Relaxed point defects in InAlN2 (Pna21)

Each is one defect in a periodic cell, named by the atoms that it adds and removes. Nearby atoms may have rearranged, and its site needn't be the most stable one. Unless it was free, the lattice is the bulk crystal's, which may come from another functional.

One N vacancy (Al16In16N31), relaxed in r2SCAN:
63
Lattice="-5.714 -6.6458 5.3594 5.714 -6.6458 5.3594 5.714 6.6458 5.3594" pbc="T T T"
In 2.336 -2.498 2.678
In -0.517 -0.843 2.674
Al 2.426 0.848 2.695
N -0.346 -4 4.565
N 2.519 0.68 4.574
N 5.123 -0.971 4.839
N 2.263 -2.342 4.856
N -0.598 -0.976 4.854
N 5.114 5.666 4.853
In 0.511 -5.82 5.333
In 3.362 -4.142 5.35
In 3.37 2.514 5.32
In -2.332 -4.147 5.367
Al 0.433 -2.489 5.368
Al 3.294 -0.835 5.372
N -2.532 -7.322 7.249
N 3.202 -7.314 7.242
N 0.346 -2.633 7.248
N 6.057 3.996 7.249
N 3.24 -0.693 7.256
N 6.313 -5.653 7.526
N 0.6 -5.642 7.518
N -2.29 -4.268 7.54
N 3.476 -4.276 7.532
N 6.307 0.971 7.533
N 3.455 2.339 7.506
In 2.37 -9.151 7.985
In -0.524 -7.435 7.987
Al 2.419 -5.804 8.046
Al -0.447 -4.138 8.044
In 2.335 -2.481 8.042
In 7.852 -2.501 7.975
In 5.271 -0.918 8.007
In -0.553 -0.845 8.037
Al 2.444 0.826 8.049
Al 8.131 0.828 8.048
Al 5.275 2.477 8.043
Al 5.236 -4.279 8.148
N 2.519 -5.952 9.928
N -0.34 -4.004 9.925
N 2.521 0.69 9.932
N 8.233 0.692 9.931
N -0.338 -10.659 9.955
N 5.371 -4.02 9.972
N 2.278 -8.985 10.188
N 2.258 -2.341 10.214
N 7.959 -2.339 10.198
N 5.116 -0.983 10.223
Al 0.465 -9.101 10.502
In 0.528 -12.489 10.706
Al 3.294 -7.467 10.732
In 0.519 -5.806 10.722
In 6.249 -5.848 10.749
In 3.355 -4.137 10.741
Al 0.431 -2.489 10.727
Al 6.148 -2.483 10.745
Al 3.291 -0.83 10.723
Al 8.999 -0.833 10.713
N 3.167 -7.351 12.612
N 6.055 -2.638 12.635
N 6.314 -5.687 12.916
N 3.458 -4.305 12.907
Al 5.283 -4.171 13.407
